Relaxed structures: P6/mmm AlB2(0001) on Im-3m W(111)

9 cells of AlB2(0001) on 4 of W(111), with [2-1-10] along [10-1]; the film is strained by −0.3% and −0.3% in the plane and +0.3% along its normal. The learned potential PET-MAD placed the film on the substrate, for up to three pairs of terminations. DFT then relaxed up to 6 Å on each side of the interface, with the rest of the substrate held and the rest of the film rigid, and the same atoms of each slab alone.

The interface (36 Al, 72 B and 52 W atoms), relaxed in r2SCAN+rVV10:
160
Lattice="8.9346 0 0 -4.4673 7.7376 0 0 0 38.4" pbc="T T F"
W -2.229 3.865 7.139
W 2.238 3.865 7.139
W -4.463 7.734 7.139
W 0.005 7.734 7.139
W 2.24 1.286 7.869
W 6.708 1.286 7.869
W 0.007 5.154 7.869
W 4.474 5.154 7.869
W 0.004 2.573 8.657
W 4.471 2.573 8.657
W -2.229 6.442 8.657
W 2.238 6.442 8.657
W -2.23 3.867 9.627
W 2.238 3.867 9.627
W -4.463 7.735 9.627
W 0.004 7.735 9.627
W 2.237 1.288 10.542
W 6.704 1.288 10.542
W 0.003 5.157 10.542
W 4.47 5.157 10.542
W 0.002 2.579 11.453
W 4.469 2.579 11.453
W -2.232 6.447 11.453
W 2.235 6.447 11.453
W 0 0 12.375
W 4.467 0 12.375
W -2.234 3.869 12.375
W 2.234 3.869 12.375
W 2.237 1.286 13.289
W 6.702 1.288 13.319
W -0.001 5.161 13.286
W 4.474 5.16 13.296
W -0.003 2.573 14.21
W 4.476 2.574 14.2
W -2.229 6.449 14.201
W 2.24 6.453 14.201
W -2.229 3.861 15.126
W 2.236 3.867 15.088
W 0.013 7.736 15.133
W 4.467 7.736 15.129
W 2.234 1.284 15.94
W 0.005 5.142 15.934
W 6.721 1.287 16.039
W 4.481 5.152 15.96
W -0.009 2.565 17.013
W 4.474 2.584 16.967
W -2.224 6.442 16.974
W 2.247 6.449 16.978
W 2.243 3.87 17.694
W 4.497 0.009 17.799
W -2.22 3.861 17.792
W -4.452 7.725 17.798
Al 2.294 1.365 18.56
Al 0.095 5.166 18.555
Al 4.429 5.115 18.695
Al 5.16 2.077 19.53
Al 2.153 7.327 19.523
Al -2.031 6.568 19.662
Al 0.12 0.859 20.224
Al -1.451 3.571 20.231
Al 1.863 3.674 20.194
B 1.633 0.11 21.734
B 4.618 0.12 21.723
B 7.594 0.113 21.73
B 1.65 1.836 21.713
B 4.61 1.829 21.718
B 0.153 2.696 21.734
B 6.099 2.695 21.728
B 0.164 4.419 21.712
B -1.346 5.28 21.723
B -1.328 7.002 21.725
B 1.636 6.989 21.715
B 7.602 1.835 21.778
B 3.133 2.709 21.759
B 3.152 4.428 21.79
B 6.11 4.417 21.808
B 1.651 5.279 21.753
B 4.629 5.282 21.753
B 4.623 6.987 21.809
Al 3.14 0.971 23.212
Al 6.077 0.959 23.225
Al 4.619 3.549 23.24
Al 0.151 6.149 23.208
Al 3.126 6.137 23.242
Al 0.151 0.968 23.318
Al -1.344 3.558 23.318
Al 1.642 3.555 23.304
Al -2.824 6.131 23.256
B 1.622 0.103 24.949
B 4.6 0.103 24.949
B 7.578 0.103 24.949
B 1.622 1.822 24.949
B 4.6 1.822 24.949
B 7.579 1.822 24.949
B 0.133 2.682 24.949
B 3.111 2.682 24.949
B 6.089 2.682 24.949
B 0.133 4.402 24.949
B 3.111 4.402 24.949
B 6.089 4.402 24.949
B -1.356 5.261 24.949
B 1.622 5.261 24.949
B 4.6 5.261 24.949
B -1.356 6.981 24.949
B 1.622 6.981 24.949
B 4.6 6.981 24.949
Al 0.133 0.963 26.586
Al 3.111 0.963 26.586
Al 6.089 0.963 26.586
Al -1.356 3.542 26.586
Al 1.622 3.542 26.586
Al 4.6 3.542 26.586
Al -2.845 6.121 26.586
Al 0.133 6.121 26.586
Al 3.111 6.121 26.586
B 1.63 0.104 28.185
B 4.608 0.104 28.185
B 7.586 0.104 28.185
B 1.631 1.823 28.185
B 4.609 1.823 28.185
B 7.587 1.823 28.185
B 0.141 2.683 28.185
B 3.119 2.683 28.185
B 6.097 2.683 28.185
B 0.141 4.402 28.185
B 3.12 4.402 28.185
B 6.098 4.402 28.185
B -1.348 5.262 28.185
B 1.63 5.262 28.185
B 4.608 5.262 28.185
B -1.348 6.981 28.185
B 1.631 6.981 28.185
B 4.609 6.981 28.185
Al 0.144 0.972 29.928
Al 3.122 0.972 29.928
Al 6.101 0.972 29.928
Al -1.345 3.551 29.928
Al 1.633 3.551 29.928
Al 4.612 3.551 29.928
Al -2.834 6.131 29.928
Al 0.144 6.131 29.928
Al 3.122 6.131 29.928
B 1.635 0.114 31.436
B 4.613 0.114 31.436
B 7.591 0.114 31.436
B 1.635 1.833 31.435
B 4.613 1.833 31.435
B 7.591 1.833 31.435
B 0.145 2.693 31.436
B 3.124 2.693 31.436
B 6.102 2.693 31.436
B 0.146 4.412 31.435
B 3.124 4.412 31.435
B 6.102 4.412 31.435
B -1.344 5.272 31.436
B 1.635 5.272 31.436
B 4.613 5.272 31.436
B -1.343 6.991 31.435
B 1.635 6.991 31.435
B 4.613 6.991 31.435

The strained slab of P6/mmm AlB2(0001) alone (36 Al and 72 B atoms), relaxed in r2SCAN+rVV10:
108
Lattice="8.9346 0 0 -4.4673 7.7376 0 0 0 25.6" pbc="T T F"
Al -0.204 0.808 7.047
Al 2.775 0.808 7.047
Al 5.753 0.808 7.047
Al -1.693 3.387 7.047
Al 1.286 3.387 7.047
Al 4.264 3.387 7.047
Al -3.182 5.967 7.047
Al -0.203 5.967 7.047
Al 2.775 5.967 7.047
B 1.289 1.661 8.822
B 4.267 1.661 8.822
B 7.245 1.662 8.822
B -0.206 2.525 8.822
B 2.772 2.525 8.822
B 5.75 2.525 8.822
B -0.2 4.241 8.822
B 2.778 4.241 8.822
B 5.756 4.241 8.822
B -1.695 5.104 8.822
B 1.283 5.104 8.822
B 4.261 5.104 8.822
B -1.689 6.82 8.822
B 1.289 6.82 8.822
B 4.267 6.82 8.822
B -3.184 7.683 8.822
B -0.206 7.683 8.822
B 2.772 7.683 8.822
Al -0.206 0.803 10.414
Al 2.772 0.803 10.413
Al 5.75 0.803 10.414
Al -1.695 3.382 10.414
Al 1.283 3.382 10.413
Al 4.261 3.382 10.414
Al -3.184 5.961 10.414
Al -0.206 5.961 10.413
Al 2.772 5.961 10.413
B 1.282 1.66 12.06
B 4.26 1.66 12.06
B 7.239 1.66 12.06
B -0.207 2.519 12.06
B 2.771 2.519 12.06
B 5.75 2.519 12.06
B -0.207 4.239 12.06
B 2.771 4.239 12.06
B 5.75 4.239 12.06
B -1.696 5.098 12.06
B 1.282 5.098 12.06
B 4.26 5.098 12.06
B -1.696 6.818 12.06
B 1.282 6.818 12.06
B 4.26 6.818 12.06
B -3.185 7.678 12.06
B -0.207 7.678 12.06
B 2.771 7.678 12.06
Al -0.207 0.8 13.697
Al 2.771 0.8 13.697
Al 5.75 0.8 13.697
Al -1.696 3.379 13.697
Al 1.282 3.379 13.697
Al 4.26 3.379 13.697
Al -3.185 5.958 13.697
Al -0.207 5.958 13.697
Al 2.771 5.958 13.697
B 1.291 1.66 15.296
B 4.269 1.66 15.296
B 7.247 1.66 15.296
B -0.199 2.52 15.295
B 2.779 2.52 15.295
B 5.757 2.52 15.295
B -0.199 4.239 15.296
B 2.78 4.239 15.296
B 5.758 4.239 15.296
B -1.688 5.099 15.295
B 1.29 5.099 15.295
B 4.268 5.099 15.295
B -1.688 6.818 15.296
B 1.291 6.818 15.296
B 4.269 6.818 15.296
B -3.177 7.678 15.295
B -0.199 7.678 15.295
B 2.779 7.678 15.295
Al -0.196 0.809 17.039
Al 2.783 0.809 17.039
Al 5.761 0.809 17.039
Al -1.685 3.389 17.039
Al 1.293 3.389 17.039
Al 4.272 3.389 17.039
Al -3.174 5.968 17.039
Al -0.196 5.968 17.039
Al 2.783 5.968 17.039
B 1.295 1.67 18.546
B 4.273 1.67 18.546
B 7.251 1.67 18.546
B -0.194 2.53 18.547
B 2.784 2.53 18.547
B 5.762 2.53 18.547
B -0.194 4.249 18.546
B 2.784 4.249 18.546
B 5.762 4.249 18.546
B -1.683 5.109 18.547
B 1.295 5.109 18.547
B 4.273 5.109 18.547
B -1.683 6.828 18.546
B 1.295 6.828 18.546
B 4.273 6.828 18.546
B -3.173 7.688 18.547
B -0.194 7.688 18.547
B 2.784 7.688 18.547

The interface (36 Al, 72 B and 52 W atoms), relaxed in r2SCAN+rVV10:
160
Lattice="8.9346 0 0 -4.4673 7.7376 0 0 0 38.4" pbc="T T F"
W -2.229 3.865 7.321
W 2.238 3.865 7.321
W -4.463 7.734 7.321
W 0.005 7.734 7.321
W 2.24 1.286 8.051
W 6.708 1.286 8.051
W 0.007 5.154 8.051
W 4.474 5.154 8.051
W 0.004 2.573 8.838
W 4.471 2.573 8.838
W -2.229 6.442 8.838
W 2.238 6.442 8.838
W -2.23 3.867 9.808
W 2.238 3.867 9.808
W -4.463 7.735 9.808
W 0.004 7.735 9.808
W 2.237 1.288 10.724
W 6.704 1.288 10.724
W 0.003 5.157 10.724
W 4.47 5.157 10.724
W 0.002 2.579 11.634
W 4.469 2.579 11.634
W -2.232 6.447 11.634
W 2.235 6.447 11.634
W 0 0 12.557
W 4.467 0 12.557
W -2.234 3.869 12.557
W 2.234 3.869 12.557
W 2.243 1.289 13.486
W 6.7 1.285 13.491
W 0.006 5.164 13.489
W 4.471 5.158 13.476
W 0 2.577 14.391
W 4.478 2.573 14.378
W -2.225 6.452 14.355
W 2.235 6.459 14.376
W 2.235 3.871 15.246
W -0.006 0.018 15.259
W 4.472 0.008 15.322
W -2.219 3.857 15.257
W 4.466 5.154 16.146
W 2.244 1.306 16.189
W 6.718 1.294 16.224
W 0.022 5.155 16.186
W -2.288 6.419 17.082
W 0.07 2.621 17.246
W 4.47 2.581 17.166
W 2.227 6.462 17.17
W 2.345 3.943 17.813
W -2.224 3.891 17.853
W -4.438 7.734 17.85
W -0.162 7.655 17.961
B 5.539 5.798 19.433
B 2.541 0.63 19.541
B 1 1.456 19.516
B 3.981 3.234 19.538
B -0.496 4.043 19.532
B 2.542 5.735 19.544
B 4.038 1.513 19.576
B 0.989 3.176 19.572
B -0.433 5.79 19.56
B 1.079 6.642 19.594
B -1.883 6.671 19.551
B 7.014 1.497 19.672
B 5.489 4.069 19.736
B 4.017 6.617 19.745
B 5.535 0.639 19.755
B 8.455 0.614 19.88
B 6.975 3.185 19.89
B 2.488 4.036 19.877
Al 2.521 2.27 21.12
Al -1.93 4.98 21.139
Al 0.977 4.952 21.127
Al -3.381 7.482 21.142
Al 5.452 2.337 21.196
Al -0.417 2.357 21.19
Al 4.046 4.933 21.151
Al -0.439 7.503 21.155
Al 2.502 7.46 21.202
B 2.538 0.621 22.828
B 1.046 1.48 22.839
B 1.047 3.203 22.84
B 4.023 3.202 22.849
B -0.449 4.064 22.847
B -0.439 5.78 22.831
B 5.511 5.777 22.85
B -1.936 6.642 22.85
B 5.512 0.619 22.886
B 8.493 0.615 22.901
B 4.019 1.484 22.87
B 6.997 1.484 22.866
B 7.002 3.203 22.904
B 2.529 4.063 22.873
B 5.508 4.062 22.873
B 2.534 5.778 22.851
B 1.038 6.644 22.871
B 4.02 6.641 22.873
Al -0.443 2.345 24.468
Al 2.535 2.345 24.468
Al 5.513 2.345 24.468
Al -1.932 4.925 24.468
Al 1.046 4.925 24.468
Al 4.024 4.925 24.468
Al -3.421 7.504 24.468
Al -0.443 7.504 24.468
Al 2.535 7.504 24.468
B 2.535 0.626 26.105
B 5.513 0.626 26.105
B 8.492 0.626 26.105
B 1.046 1.486 26.105
B 4.024 1.486 26.105
B 7.003 1.486 26.105
B 1.046 3.205 26.105
B 4.024 3.205 26.105
B 7.002 3.205 26.105
B -0.443 4.065 26.105
B 2.535 4.065 26.105
B 5.513 4.065 26.105
B -0.443 5.784 26.105
B 2.535 5.784 26.105
B 5.513 5.784 26.105
B -1.932 6.644 26.105
B 1.046 6.644 26.105
B 4.024 6.644 26.105
Al -0.444 2.349 27.73
Al 2.534 2.349 27.73
Al 5.512 2.349 27.73
Al -1.933 4.929 27.73
Al 1.045 4.929 27.73
Al 4.023 4.929 27.73
Al -3.422 7.508 27.73
Al -0.444 7.508 27.73
Al 2.534 7.508 27.73
B 2.541 0.629 29.322
B 5.52 0.629 29.322
B 8.498 0.629 29.322
B 1.051 1.49 29.322
B 4.029 1.49 29.322
B 7.008 1.49 29.322
B 1.052 3.208 29.322
B 4.03 3.208 29.322
B 7.009 3.208 29.322
B -0.438 4.069 29.322
B 2.54 4.069 29.322
B 5.519 4.069 29.322
B -0.437 5.788 29.322
B 2.541 5.788 29.322
B 5.52 5.788 29.322
B -1.927 6.648 29.322
B 1.051 6.648 29.322
B 4.029 6.648 29.322
Al -0.438 2.355 31.109
Al 2.54 2.355 31.109
Al 5.518 2.355 31.109
Al -1.927 4.934 31.109
Al 1.051 4.934 31.109
Al 4.029 4.934 31.109
Al -3.416 7.513 31.109
Al -0.438 7.513 31.109
Al 2.54 7.513 31.109

The strained slab of P6/mmm AlB2(0001) alone (36 Al and 72 B atoms), relaxed in r2SCAN+rVV10:
108
Lattice="8.9346 0 0 -4.4673 7.7376 0 0 0 25.6" pbc="T T F"
B -0.025 0.864 7.102
B 2.953 0.864 7.102
B 5.932 0.864 7.102
B 1.501 1.703 7.101
B 4.479 1.703 7.101
B 7.457 1.703 7.101
B -1.514 3.443 7.102
B 1.464 3.444 7.102
B 4.443 3.443 7.102
B 0.011 4.282 7.101
B 2.99 4.282 7.101
B 5.968 4.282 7.101
B -3.003 6.023 7.102
B -0.025 6.022 7.102
B 2.953 6.022 7.102
B -1.477 6.861 7.101
B 1.501 6.861 7.101
B 4.479 6.861 7.101
Al -0.007 2.572 8.551
Al 2.971 2.572 8.551
Al 5.949 2.572 8.551
Al -1.496 5.152 8.551
Al 1.482 5.152 8.551
Al 4.46 5.152 8.551
Al -2.985 7.731 8.551
Al -0.007 7.731 8.551
Al 2.971 7.731 8.551
B -0.007 0.845 10.309
B 2.971 0.845 10.309
B 5.95 0.846 10.309
B 1.479 1.707 10.309
B 4.457 1.706 10.309
B 7.436 1.706 10.309
B -1.497 3.424 10.309
B 1.483 3.425 10.309
B 4.461 3.424 10.309
B -0.01 4.285 10.309
B 2.969 4.285 10.309
B 5.947 4.286 10.309
B -2.985 6.004 10.309
B -0.007 6.003 10.309
B 2.971 6.003 10.309
B -1.498 6.865 10.309
B 1.479 6.865 10.309
B 4.457 6.864 10.309
Al -0.01 2.563 11.904
Al 2.968 2.563 11.904
Al 5.947 2.563 11.904
Al -1.499 5.142 11.904
Al 1.479 5.142 11.904
Al 4.457 5.142 11.904
Al -2.988 7.721 11.904
Al -0.01 7.721 11.904
Al 2.968 7.721 11.904
B -0.01 0.843 13.541
B 2.968 0.843 13.541
B 5.947 0.843 13.541
B 1.479 1.703 13.541
B 4.457 1.703 13.541
B 7.436 1.703 13.541
B -1.499 3.423 13.541
B 1.479 3.423 13.541
B 4.457 3.423 13.541
B -0.01 4.282 13.541
B 2.968 4.282 13.541
B 5.947 4.282 13.541
B -2.988 6.002 13.541
B -0.01 6.002 13.541
B 2.968 6.002 13.541
B -1.499 6.862 13.541
B 1.479 6.862 13.541
B 4.457 6.862 13.541
Al -0.011 2.567 15.167
Al 2.967 2.567 15.167
Al 5.945 2.567 15.167
Al -1.5 5.146 15.167
Al 1.478 5.146 15.167
Al 4.456 5.146 15.167
Al -2.989 7.725 15.167
Al -0.011 7.725 15.167
Al 2.967 7.725 15.167
B -0.004 0.847 16.759
B 2.975 0.847 16.759
B 5.953 0.847 16.759
B 1.484 1.707 16.759
B 4.463 1.707 16.759
B 7.441 1.707 16.759
B -1.493 3.426 16.759
B 1.485 3.426 16.759
B 4.464 3.426 16.759
B -0.005 4.286 16.759
B 2.974 4.286 16.759
B 5.952 4.286 16.759
B -2.982 6.005 16.759
B -0.004 6.005 16.759
B 2.975 6.005 16.759
B -1.494 6.865 16.759
B 1.485 6.865 16.759
B 4.463 6.865 16.759
Al -0.005 2.572 18.546
Al 2.973 2.572 18.546
Al 5.951 2.572 18.546
Al -1.494 5.152 18.546
Al 1.484 5.152 18.546
Al 4.462 5.152 18.546
Al -2.983 7.731 18.546
Al -0.005 7.731 18.546
Al 2.973 7.731 18.546
